Relaxed structures from a DFT study of SiH3SiH2 adsorbed on Rh(111) precovered with 9.9 Si per nm²

They can include metastable forms and reference structures, such as a clean host or a free molecule. Learned potentials proposed many of the starting structures, and made any amorphous part.

A slab (H5Rh64Si12), relaxed in rev-vdW-DF2 with the first 32 atoms held:
81
Lattice="10.7803 0 0 -5.3901 9.336 0 0 0 27.5" pbc="T T F"
Rh 0 1.556 6
Rh 2.695 1.556 6
Rh 5.39 1.556 6
Rh 8.085 1.556 6
Rh -1.347 3.89 6
Rh 1.347 3.89 6
Rh 4.043 3.89 6
Rh 6.738 3.89 6
Rh -2.695 6.224 6
Rh 0 6.224 6
Rh 2.695 6.224 6
Rh 5.39 6.224 6
Rh -4.043 8.558 6
Rh -1.348 8.558 6
Rh 1.348 8.558 6
Rh 4.043 8.558 6
Rh 1.347 0.778 8.2
Rh 4.043 0.778 8.2
Rh 6.738 0.778 8.2
Rh 9.433 0.778 8.2
Rh 0 3.112 8.2
Rh 2.695 3.112 8.2
Rh 5.39 3.112 8.2
Rh 8.085 3.112 8.2
Rh -1.347 5.446 8.2
Rh 1.347 5.446 8.2
Rh 4.043 5.446 8.2
Rh 6.738 5.446 8.2
Rh -2.695 7.78 8.2
Rh 0 7.78 8.2
Rh 2.695 7.78 8.2
Rh 5.39 7.78 8.2
Rh -2.691 4.673 10.343
Rh 2.693 0.003 10.39
Rh 10.776 0.003 10.373
Rh -1.346 2.334 10.365
Rh 1.34 2.342 10.371
Rh 4.041 2.331 10.38
Rh 6.745 2.348 10.359
Rh -0.002 4.668 10.364
Rh 2.684 4.676 10.354
Rh 5.393 4.661 10.368
Rh -1.357 6.995 10.358
Rh 1.344 7.005 10.355
Rh 4.041 7.004 10.368
Rh 6.734 7.006 10.364
Rh -0.002 9.329 10.355
Rh 2.688 9.331 10.368
Rh -0.005 1.569 12.641
Rh 5.388 1.568 12.61
Rh 8.06 1.566 12.641
Rh -1.388 3.897 12.613
Rh 4.045 3.886 12.634
Rh 6.733 3.883 12.609
Rh -2.708 6.195 12.613
Rh -0.002 6.243 12.618
Rh 2.669 6.239 12.601
Rh 5.388 6.207 12.627
Rh 1.32 8.557 12.597
Rh 4.028 8.561 12.645
Rh 2.692 1.557 12.696
Rh 1.346 3.895 12.654
Rh -4.055 8.552 12.652
Rh -1.322 8.572 12.658
Si 1.271 0.762 14.396
Si 9.416 2.343 14.443
Si 5.448 3.184 14.434
Si 6.736 6.972 14.44
Si 2.566 9.281 14.428
Si 4.13 0.799 14.471
Si -0.042 4.697 14.465
Si 2.74 4.689 14.451
Si -1.348 6.999 14.46
Si 4.018 6.995 14.467
Si 1.175 0.63 16.747
H 10.573 0.174 17.1
H -3.239 8.91 17.164
H 3.074 3.102 17.367
H 0.714 3.71 17.512
Si 1.722 2.653 17.813
H 1.749 2.397 19.286

A slab (H5Rh64Si12), relaxed in rev-vdW-DF2 with the first 32 atoms held:
81
Lattice="10.7803 0 0 -5.3901 9.336 0 0 0 27.5" pbc="T T F"
Rh 0 1.556 6
Rh 2.695 1.556 6
Rh 5.39 1.556 6
Rh 8.085 1.556 6
Rh -1.347 3.89 6
Rh 1.347 3.89 6
Rh 4.043 3.89 6
Rh 6.738 3.89 6
Rh -2.695 6.224 6
Rh 0 6.224 6
Rh 2.695 6.224 6
Rh 5.39 6.224 6
Rh -4.043 8.558 6
Rh -1.348 8.558 6
Rh 1.348 8.558 6
Rh 4.043 8.558 6
Rh 1.347 0.778 8.2
Rh 4.043 0.778 8.2
Rh 6.738 0.778 8.2
Rh 9.433 0.778 8.2
Rh 0 3.112 8.2
Rh 2.695 3.112 8.2
Rh 5.39 3.112 8.2
Rh 8.085 3.112 8.2
Rh -1.347 5.446 8.2
Rh 1.347 5.446 8.2
Rh 4.043 5.446 8.2
Rh 6.738 5.446 8.2
Rh -2.695 7.78 8.2
Rh 0 7.78 8.2
Rh 2.695 7.78 8.2
Rh 5.39 7.78 8.2
Rh -2.691 4.673 10.343
Rh 2.693 0.003 10.39
Rh 10.776 0.003 10.372
Rh -1.347 2.334 10.364
Rh 1.34 2.342 10.371
Rh 4.041 2.331 10.38
Rh 6.745 2.348 10.359
Rh -0.002 4.668 10.364
Rh 2.684 4.676 10.354
Rh 5.393 4.661 10.368
Rh -1.357 6.995 10.358
Rh 1.344 7.005 10.355
Rh 4.041 7.004 10.368
Rh 6.734 7.006 10.364
Rh -0.002 9.329 10.355
Rh 2.688 9.331 10.368
Rh -0.005 1.569 12.64
Rh 5.388 1.568 12.611
Rh 8.06 1.566 12.641
Rh -1.388 3.897 12.613
Rh 4.045 3.886 12.634
Rh 6.732 3.883 12.609
Rh -2.708 6.195 12.613
Rh -0.002 6.244 12.618
Rh 2.669 6.239 12.601
Rh 5.388 6.207 12.628
Rh 1.32 8.557 12.597
Rh 4.028 8.561 12.645
Rh 2.691 1.557 12.697
Rh 1.346 3.895 12.654
Rh -4.055 8.552 12.652
Rh -1.322 8.572 12.658
Si 1.27 0.761 14.396
Si 9.415 2.343 14.442
Si 5.448 3.184 14.434
Si 6.736 6.973 14.44
Si 2.566 9.281 14.428
Si 4.13 0.799 14.471
Si -0.042 4.697 14.465
Si 2.74 4.689 14.451
Si -1.348 7 14.46
Si 4.018 6.995 14.467
Si 1.166 0.628 16.746
H 10.567 0.156 17.093
H -3.238 8.918 17.167
H 3.029 3.125 17.371
H 0.66 3.699 17.516
Si 1.683 2.657 17.816
H 1.714 2.399 19.289

A slab (H5Rh64Si12), relaxed in rev-vdW-DF2 with the first 32 atoms held:
81
Lattice="10.7803 0 0 -5.3901 9.336 0 0 0 27.5" pbc="T T F"
Rh 0 1.556 6
Rh 2.695 1.556 6
Rh 5.39 1.556 6
Rh 8.085 1.556 6
Rh -1.347 3.89 6
Rh 1.347 3.89 6
Rh 4.043 3.89 6
Rh 6.738 3.89 6
Rh -2.695 6.224 6
Rh 0 6.224 6
Rh 2.695 6.224 6
Rh 5.39 6.224 6
Rh -4.043 8.558 6
Rh -1.348 8.558 6
Rh 1.348 8.558 6
Rh 4.043 8.558 6
Rh 1.347 0.778 8.2
Rh 4.043 0.778 8.2
Rh 6.738 0.778 8.2
Rh 9.433 0.778 8.2
Rh 0 3.112 8.2
Rh 2.695 3.112 8.2
Rh 5.39 3.112 8.2
Rh 8.085 3.112 8.2
Rh -1.347 5.446 8.2
Rh 1.347 5.446 8.2
Rh 4.043 5.446 8.2
Rh 6.738 5.446 8.2
Rh -2.695 7.78 8.2
Rh 0 7.78 8.2
Rh 2.695 7.78 8.2
Rh 5.39 7.78 8.2
Rh -2.692 4.673 10.343
Rh 2.694 0.003 10.388
Rh 10.775 0.004 10.372
Rh -1.346 2.334 10.365
Rh 1.339 2.342 10.371
Rh 4.041 2.332 10.378
Rh 6.746 2.349 10.357
Rh -0.002 4.668 10.363
Rh 2.684 4.676 10.354
Rh 5.393 4.662 10.368
Rh -1.357 6.995 10.36
Rh 1.345 7.004 10.357
Rh 4.041 7.003 10.37
Rh 6.734 7.006 10.364
Rh -0.002 9.329 10.355
Rh 2.688 9.33 10.367
Rh -0.006 1.569 12.65
Rh 5.389 1.57 12.605
Rh 8.058 1.566 12.636
Rh -1.387 3.899 12.611
Rh 4.044 3.888 12.63
Rh 6.732 3.884 12.61
Rh -2.711 6.196 12.617
Rh -0.001 6.241 12.621
Rh 2.669 6.236 12.609
Rh 5.389 6.207 12.633
Rh -4.056 8.553 12.642
Rh 1.32 8.556 12.598
Rh 4.027 8.561 12.645
Rh 2.69 1.558 12.689
Rh 1.346 3.894 12.652
Rh -1.322 8.572 12.662
Si 1.285 0.742 14.395
Si 9.402 2.352 14.438
Si 5.442 3.186 14.434
Si 6.735 6.993 14.441
Si 2.565 9.284 14.426
Si 4.128 0.814 14.462
Si -0.036 4.687 14.472
Si 2.739 4.673 14.459
Si -1.344 6.992 14.457
Si 4.016 6.996 14.469
Si 1.124 0.77 16.746
H 10.499 0.361 17.074
H 1.299 2.213 17.116
H -1.349 9.037 17.587
H -3.073 7.316 17.742
Si -2.766 8.759 17.959
H -2.964 9.091 19.404

A slab (H5Rh64Si12), relaxed in rev-vdW-DF2 with the first 32 atoms held:
81
Lattice="10.7803 0 0 -5.3901 9.336 0 0 0 27.5" pbc="T T F"
Rh 0 1.556 6
Rh 2.695 1.556 6
Rh 5.39 1.556 6
Rh 8.085 1.556 6
Rh -1.347 3.89 6
Rh 1.347 3.89 6
Rh 4.043 3.89 6
Rh 6.738 3.89 6
Rh -2.695 6.224 6
Rh 0 6.224 6
Rh 2.695 6.224 6
Rh 5.39 6.224 6
Rh -4.043 8.558 6
Rh -1.348 8.558 6
Rh 1.348 8.558 6
Rh 4.043 8.558 6
Rh 1.347 0.778 8.2
Rh 4.043 0.778 8.2
Rh 6.738 0.778 8.2
Rh 9.433 0.778 8.2
Rh 0 3.112 8.2
Rh 2.695 3.112 8.2
Rh 5.39 3.112 8.2
Rh 8.085 3.112 8.2
Rh -1.347 5.446 8.2
Rh 1.347 5.446 8.2
Rh 4.043 5.446 8.2
Rh 6.738 5.446 8.2
Rh -2.695 7.78 8.2
Rh 0 7.78 8.2
Rh 2.695 7.78 8.2
Rh 5.39 7.78 8.2
Rh -2.692 4.674 10.344
Rh -0.004 0.006 10.36
Rh 2.695 0.009 10.381
Rh 1.339 2.349 10.373
Rh 4.051 2.339 10.371
Rh 6.742 2.347 10.361
Rh 9.428 2.335 10.356
Rh -0.004 4.668 10.366
Rh 2.685 4.677 10.364
Rh 5.391 4.663 10.379
Rh -1.355 6.994 10.361
Rh 1.349 6.998 10.375
Rh 4.037 7 10.377
Rh 6.732 6.998 10.352
Rh 0 9.325 10.354
Rh 2.684 9.33 10.364
Rh 0.016 1.553 12.634
Rh 5.382 1.556 12.61
Rh 8.062 1.566 12.638
Rh -1.398 3.888 12.605
Rh 4.064 3.874 12.647
Rh 6.734 3.884 12.605
Rh -2.713 6.201 12.621
Rh -0.006 6.243 12.631
Rh 5.399 6.216 12.65
Rh -4.055 8.572 12.603
Rh 1.32 8.559 12.599
Rh 4.035 8.572 12.612
Rh 2.676 1.547 12.663
Rh 1.328 3.885 12.657
Rh 2.673 6.245 12.67
Rh -1.327 8.572 12.66
Si 9.429 2.313 14.443
Si 5.471 3.141 14.427
Si 2.723 4.622 14.386
Si -4.032 7.053 14.447
Si 2.581 9.293 14.42
Si 1.296 0.721 14.469
Si 4.075 0.789 14.479
Si -0.098 4.658 14.454
Si -1.358 7.005 14.463
Si 4.043 7.08 14.464
H 1.121 7.342 16.502
Si 2.693 4.569 16.736
H 2.185 3.216 17.135
H 4.102 4.713 17.224
Si 1.316 6.298 17.554
H -0.009 5.747 17.962
H 1.977 6.928 18.738

A slab (H5Rh64Si12), relaxed in rev-vdW-DF2 with the first 32 atoms held:
81
Lattice="10.7803 0 0 -5.3901 9.336 0 0 0 27.5" pbc="T T F"
Rh 0 1.556 6
Rh 2.695 1.556 6
Rh 5.39 1.556 6
Rh 8.085 1.556 6
Rh -1.347 3.89 6
Rh 1.347 3.89 6
Rh 4.043 3.89 6
Rh 6.738 3.89 6
Rh -2.695 6.224 6
Rh 0 6.224 6
Rh 2.695 6.224 6
Rh 5.39 6.224 6
Rh -4.043 8.558 6
Rh -1.348 8.558 6
Rh 1.348 8.558 6
Rh 4.043 8.558 6
Rh 1.347 0.778 8.2
Rh 4.043 0.778 8.2
Rh 6.738 0.778 8.2
Rh 9.433 0.778 8.2
Rh 0 3.112 8.2
Rh 2.695 3.112 8.2
Rh 5.39 3.112 8.2
Rh 8.085 3.112 8.2
Rh -1.347 5.446 8.2
Rh 1.347 5.446 8.2
Rh 4.043 5.446 8.2
Rh 6.738 5.446 8.2
Rh -2.695 7.78 8.2
Rh 0 7.78 8.2
Rh 2.695 7.78 8.2
Rh 5.39 7.78 8.2
Rh 1.346 7.003 10.346
Rh -0.006 9.331 10.348
Rh 2.692 0.008 10.371
Rh 10.771 0.009 10.371
Rh 1.333 2.342 10.372
Rh 4.051 2.34 10.364
Rh 6.75 2.342 10.381
Rh 9.428 2.336 10.376
Rh -2.685 4.669 10.362
Rh -0.007 4.669 10.366
Rh 2.684 4.676 10.351
Rh 5.401 4.659 10.38
Rh -1.362 6.996 10.357
Rh 4.043 7.004 10.369
Rh 6.735 6.994 10.352
Rh 2.686 9.333 10.369
Rh 2.68 1.549 12.634
Rh 5.374 1.564 12.62
Rh 1.355 3.891 12.63
Rh 4.04 3.884 12.638
Rh 6.73 3.882 12.629
Rh -2.716 6.206 12.636
Rh 2.669 6.236 12.604
Rh -0.001 6.253 12.597
Rh 1.308 8.547 12.568
Rh -4.056 8.565 12.583
Rh -1.331 8.577 12.647
Rh 4.031 8.555 12.63
Rh 0.031 1.548 12.689
Rh 8.054 1.549 12.688
Rh -1.376 3.908 12.657
Rh 5.394 6.213 12.653
Si 9.421 2.345 14.397
Si 5.426 3.166 14.436
Si 0.012 4.769 14.449
Si 2.515 9.211 14.409
Si 1.347 0.682 14.466
Si 4.058 0.787 14.475
Si 2.727 4.681 14.457
Si -1.337 7.028 14.456
Si 4.006 7.002 14.47
Si -4.048 7.071 14.451
H 7.763 5.021 16.67
Si -1.253 2.357 16.751
H 0.12 2.801 17.148
H 9.306 0.966 17.261
H 6.567 3.121 17.622
Si 7.879 3.83 17.565
H 8.259 4.281 18.938
